Relaxed surfaces of Ta3S8Se (P21/m)

Miller indices refer to the conventional cell with roughly a = 5.0 Å, b = 3.3 Å, c = 26.9 Å, beta = 97.6°. A slab's termination, or an adsorbate's site, needn't be the most stable one. Unless it was free, the lattice is the bulk crystal's, which may come from another functional.

A (203) slab (80 S, 10 Se and 30 Ta atoms), relaxed in r2SCAN+D3(BJ) with the first 76 atoms held:
120
Lattice="3.3505 0 0 0 57.3235 0 0 0 30.979" pbc="T T F"
Se 0.838 16.611 12.032
S 0.838 26.076 12.046
S 0.838 45.159 12.029
S 0.838 6.879 12.103
S 2.513 10.252 12.076
S 2.513 29.335 12.059
S 0.838 35.554 12.148
S 0.838 54.753 12.097
S 0.838 3.406 12.234
S 0.838 22.603 12.18
S 0.838 41.645 12.209
Ta 0.838 12.034 12.59
Ta 0.838 31.078 12.647
Ta 0.838 50.276 12.594
Ta 2.513 53.951 13.749
Ta 2.513 15.672 13.806
Ta 2.513 34.754 13.802
S 2.513 5.102 14.216
S 2.513 24.3 14.163
S 2.513 43.384 14.187
S 2.513 49.475 14.249
S 0.838 17.453 14.32
S 2.513 20.827 14.293
S 2.513 30.276 14.299
Se 0.838 46.229 14.324
S 0.838 55.694 14.337
S 2.513 1.629 14.35
S 0.838 7.848 14.439
Se 2.513 11.095 14.364
S 0.838 27.048 14.388
S 0.838 36.497 14.394
S 2.513 39.87 14.368
S 0.838 13.94 14.501
S 0.838 33.023 14.525
S 0.838 52.221 14.472
Ta 0.838 3.372 14.938
Ta 0.838 22.57 14.886
Ta 0.838 41.652 14.882
Ta 2.513 26.246 16.041
Ta 2.513 7.048 16.093
Ta 2.513 45.289 16.097
S 2.513 15.678 16.478
S 2.513 21.77 16.54
S 2.513 34.72 16.507
S 2.513 53.918 16.454
S 2.513 2.57 16.591
Se 0.838 18.523 16.615
S 0.838 27.989 16.629
S 2.513 31.247 16.642
S 0.838 47.071 16.611
S 2.513 50.445 16.585
S 0.838 8.791 16.686
S 2.513 12.164 16.659
S 0.838 37.466 16.73
Se 2.513 40.712 16.655
S 0.838 56.665 16.68
S 0.838 5.318 16.816
S 0.838 24.515 16.763
S 0.838 43.558 16.792
Ta 0.838 13.946 17.173
Ta 0.838 32.99 17.23
Ta 0.838 52.188 17.177
Ta 2.513 55.863 18.332
Ta 2.513 17.584 18.389
Ta 2.513 36.666 18.385
S 2.513 26.212 18.745
S 2.513 7.015 18.799
S 2.513 45.296 18.77
S 2.513 51.387 18.831
S 0.838 0.283 18.92
S 2.513 3.541 18.933
Se 2.513 13.007 18.946
S 0.838 19.365 18.903
S 2.513 22.739 18.876
S 2.513 32.188 18.882
S 2.513 41.782 18.95
Se 0.838 13.818 7.429
S 0.838 33.097 7.696
S 0.838 52.212 7.657
Ta 2.513 13.761 9.35
Ta 2.513 32.919 9.445
Ta 2.513 52.035 9.405
Se 0.838 43.313 9.584
S 0.838 24.328 9.715
S 0.838 5.14 9.772
S 0.838 15.552 9.838
S 0.838 12.033 10.033
S 0.838 50.261 10.039
S 0.838 53.825 9.97
S 0.838 31.154 10.065
S 0.838 34.69 10.056
Ta 2.513 5.132 11.538
Ta 2.513 24.329 11.481
Ta 2.513 43.378 11.509
S 2.513 13.791 11.976
S 2.513 32.841 12.027
S 2.513 52.02 11.972
S 2.513 48.494 12.257
S 0.838 38.447 18.722
S 0.838 15.826 19.003
S 0.838 34.922 19.007
S 0.838 54.101 18.952
Ta 0.838 24.486 19.441
Ta 0.838 5.289 19.498
Ta 0.838 43.563 19.47
S 2.513 17.585 20.946
S 2.513 36.68 20.94
S 2.513 52.251 20.923
S 2.513 55.787 20.914
S 2.513 33.117 21.009
S 2.513 14.066 21.141
S 2.513 24.478 21.207
S 2.513 5.29 21.264
Se 2.513 43.628 21.395
Ta 0.838 54.022 21.534
Ta 0.838 15.857 21.629
Ta 0.838 34.906 21.574
S 2.513 34.729 23.322
S 2.513 53.844 23.283
Se 2.513 15.8 23.55

A (10-1) slab (48 S, 6 Se and 18 Ta atoms), relaxed in r2SCAN+D3(BJ) with the first 43 atoms held:
72
Lattice="3.3505 0 0 0 26.4873 0 0 0 32.7717" pbc="T T F"
S 2.513 18.936 12.066
S 0.838 24.626 12.409
Ta 0.838 2.525 12.582
S 2.513 4.398 12.679
S 2.513 9.966 12.977
S 0.838 15.747 13.156
S 0.838 21.315 13.454
Ta 2.513 23.188 13.552
S 2.513 1.088 13.725
S 0.838 6.777 14.068
Ta 0.838 11.351 14.211
S 2.513 13.213 14.334
S 2.513 18.8 14.591
S 0.838 24.505 14.836
S 0.838 3.467 15.117
Ta 2.513 5.34 15.213
Se 2.513 9.737 15.404
Se 0.838 15.719 15.688
Ta 0.838 20.115 15.879
S 2.513 21.988 15.976
S 2.513 0.95 16.257
S 0.838 6.655 16.501
S 0.838 12.243 16.758
Ta 2.513 14.104 16.881
S 2.513 18.678 17.024
S 0.838 24.368 17.367
Ta 0.838 2.267 17.541
S 2.513 4.14 17.638
S 2.513 9.708 17.936
S 0.838 15.489 18.115
S 0.838 21.057 18.413
Ta 2.513 22.93 18.51
S 2.513 0.83 18.684
S 0.838 6.519 19.027
Ta 0.838 11.093 19.17
S 2.513 12.955 19.293
S 2.513 18.542 19.55
S 0.838 24.247 19.794
S 0.838 3.209 20.075
Ta 2.513 5.082 20.172
Se 2.513 9.478 20.363
Se 0.838 15.461 20.647
Ta 0.838 19.857 20.838
S 0.838 24.266 7.287
S 0.838 21.5 8.66
Ta 2.513 23.375 8.805
S 0.838 6.421 8.914
S 2.513 18.968 9.923
S 0.838 24.743 10.074
S 0.838 3.628 10.236
Se 0.838 15.177 10.228
Ta 2.513 5.518 10.417
Ta 0.838 20.468 11.015
S 2.513 22.281 11.14
S 2.513 1.056 11.516
S 0.838 6.87 11.732
S 0.838 12.464 11.87
Ta 2.513 14.327 11.96
S 2.513 21.74 20.886
S 2.513 0.743 21.023
S 0.838 6.54 21.251
S 0.838 11.949 21.612
Ta 2.513 13.781 21.768
Ta 0.838 2.088 22.342
S 2.513 19.041 22.402
S 2.513 3.978 22.517
S 2.513 9.458 22.799
S 0.838 15.206 22.946
S 2.513 1.194 23.849
Ta 0.838 10.871 24.002
S 2.513 12.728 24.11
Se 2.513 9.988 25.711

A (103) slab (48 S, 6 Se and 18 Ta atoms), relaxed in r2SCAN+D3(BJ) with the first 42 atoms held:
72
Lattice="3.3505 0 0 0 32.2704 0 0 0 30.5632" pbc="T T F"
S 2.513 2.114 12.035
S 2.513 12.929 11.993
S 2.513 23.704 11.963
S 2.513 20.338 12.831
S 2.513 9.534 12.917
S 2.513 31.019 12.906
Ta 0.838 11.385 13.04
Ta 0.838 22.167 13.038
Ta 0.838 0.577 13.109
Ta 2.513 26.005 13.384
Ta 2.513 4.415 13.455
Ta 2.513 15.197 13.453
S 0.838 17.048 13.576
S 0.838 27.833 13.587
S 0.838 6.244 13.662
S 0.838 2.878 14.53
S 0.838 13.653 14.501
S 0.838 24.468 14.458
S 2.513 21.738 14.825
S 2.513 0.146 14.894
Se 2.513 10.844 14.973
Se 0.838 18.582 15.59
S 0.838 7.688 15.738
S 0.838 29.281 15.669
S 2.513 26.548 16.033
S 2.513 4.958 16.105
S 2.513 15.773 16.063
S 2.513 23.182 16.901
S 2.513 1.593 16.976
S 2.513 12.378 16.987
Ta 0.838 14.229 17.11
Ta 0.838 25.012 17.108
Ta 0.838 3.421 17.179
Ta 2.513 7.259 17.525
Ta 2.513 18.042 17.523
Ta 2.513 28.849 17.454
S 0.838 19.892 17.646
S 0.838 9.088 17.732
S 0.838 30.677 17.657
S 0.838 27.312 18.528
S 0.838 5.722 18.6
S 0.838 16.498 18.571
Se 0.838 11.981 7.584
S 0.838 23.044 7.72
S 0.838 1.454 7.791
Ta 2.513 1.632 9.54
Ta 2.513 12.32 9.476
S 0.838 14.19 9.54
Ta 2.513 23.223 9.469
S 0.838 3.512 9.723
S 0.838 25.104 9.653
S 0.838 0.054 10.541
S 0.838 10.792 10.527
S 0.838 21.645 10.47
Se 0.838 15.69 11.41
S 0.838 26.405 11.493
S 0.838 4.816 11.568
S 2.513 24.611 18.996
S 2.513 3.022 19.07
Se 2.513 13.737 19.153
S 2.513 18.635 20.036
S 2.513 29.372 20.022
S 2.513 7.781 20.093
S 2.513 25.914 20.84
S 2.513 4.322 20.91
S 2.513 15.237 21.024
Ta 0.838 27.794 21.023
Ta 0.838 6.203 21.094
Ta 0.838 17.106 21.087
S 2.513 6.383 22.843
S 2.513 27.972 22.772
Se 2.513 17.445 22.979

A (101) slab (48 S, 6 Se and 18 Ta atoms), relaxed in r2SCAN+D3(BJ) with the first 50 atoms held:
72
Lattice="3.3505 0 0 0 27.8003 0 0 0 33.9907" pbc="T T F"
Se 0.838 16.745 12.174
Ta 2.513 24.489 12.239
Ta 0.838 12.138 12.353
S 0.838 22.705 12.816
S 0.838 26.177 12.968
S 2.513 1.623 13.25
S 2.513 5.096 13.402
S 0.838 7.814 13.851
Ta 2.513 15.663 13.865
Ta 0.838 3.312 13.979
Se 2.513 11.055 14.043
S 0.838 13.879 14.414
S 0.838 17.396 14.524
S 2.513 20.76 14.775
S 2.513 24.232 14.931
Ta 2.513 6.88 15.433
S 0.838 26.952 15.382
Ta 0.838 22.448 15.509
S 2.513 2.376 15.56
S 0.838 5.096 16.011
S 0.838 8.568 16.167
S 2.513 11.932 16.419
S 2.513 15.449 16.528
Se 0.838 18.273 16.899
Ta 2.513 26.016 16.963
Ta 0.838 13.666 17.078
S 2.513 21.514 17.092
S 0.838 24.233 17.54
S 0.838 27.705 17.693
S 2.513 3.151 17.974
S 2.513 6.624 18.127
S 0.838 9.342 18.575
Ta 2.513 17.19 18.589
Ta 0.838 4.84 18.704
Se 2.513 12.583 18.768
S 0.838 15.407 19.139
S 0.838 18.924 19.248
S 2.513 22.288 19.5
S 2.513 25.76 19.655
S 0.838 0.679 20.107
Ta 2.513 8.408 20.158
Ta 0.838 23.976 20.233
S 2.513 3.904 20.284
S 0.838 6.624 20.736
S 0.838 10.096 20.892
S 2.513 13.46 21.143
S 2.513 16.977 21.253
Ta 2.513 27.544 21.688
Ta 0.838 15.194 21.802
S 2.513 23.042 21.816
Se 0.838 14.312 7.364
S 0.838 5.704 9.139
Ta 2.513 14.097 9.274
S 0.838 12.311 9.81
S 0.838 15.847 9.898
S 0.838 24.71 10.491
Ta 2.513 5.388 10.869
S 0.838 3.582 11.373
S 0.838 7.112 11.607
S 2.513 10.396 11.785
S 2.513 13.934 11.886
S 0.838 1.499 22.166
S 0.838 25.759 22.164
S 2.513 4.62 22.537
S 2.513 8.144 22.762
Ta 0.838 6.341 23.274
Se 2.513 14.986 23.713
S 2.513 23.802 24.024
S 2.513 27.362 24.236
Ta 0.838 25.541 24.725
S 2.513 6.038 25.007
S 2.513 25.231 26.455

A (001) slab (16 S, 2 Se and 6 Ta atoms), relaxed in r2SCAN+D3(BJ) with the first 12 atoms held:
24
Lattice="3.3505 0 0 0 4.9654 0 0 0 38.3314" pbc="T T F"
S 2.513 0.633 13.16
S 2.513 3.063 13.154
S 0.838 1.902 16.168
S 0.838 4.332 16.162
Ta 2.513 3.118 17.544
S 2.513 0.636 18.617
S 0.838 3.118 19.419
Ta 0.838 0.637 20.492
S 2.513 1.855 21.868
S 2.513 4.384 21.872
Se 0.838 0.674 24.893
S 0.838 3.11 24.996
S 0.838 0.587 7.461
S 0.838 3.108 7.46
Ta 2.513 4.329 8.83
S 2.513 1.847 9.908
S 0.838 4.329 10.712
Ta 0.838 1.847 11.788
Ta 2.513 1.95 26.431
S 2.513 4.419 27.464
S 0.838 1.923 28.299
Ta 0.838 4.39 29.328
S 2.513 3.22 30.764
Se 2.513 0.695 30.891
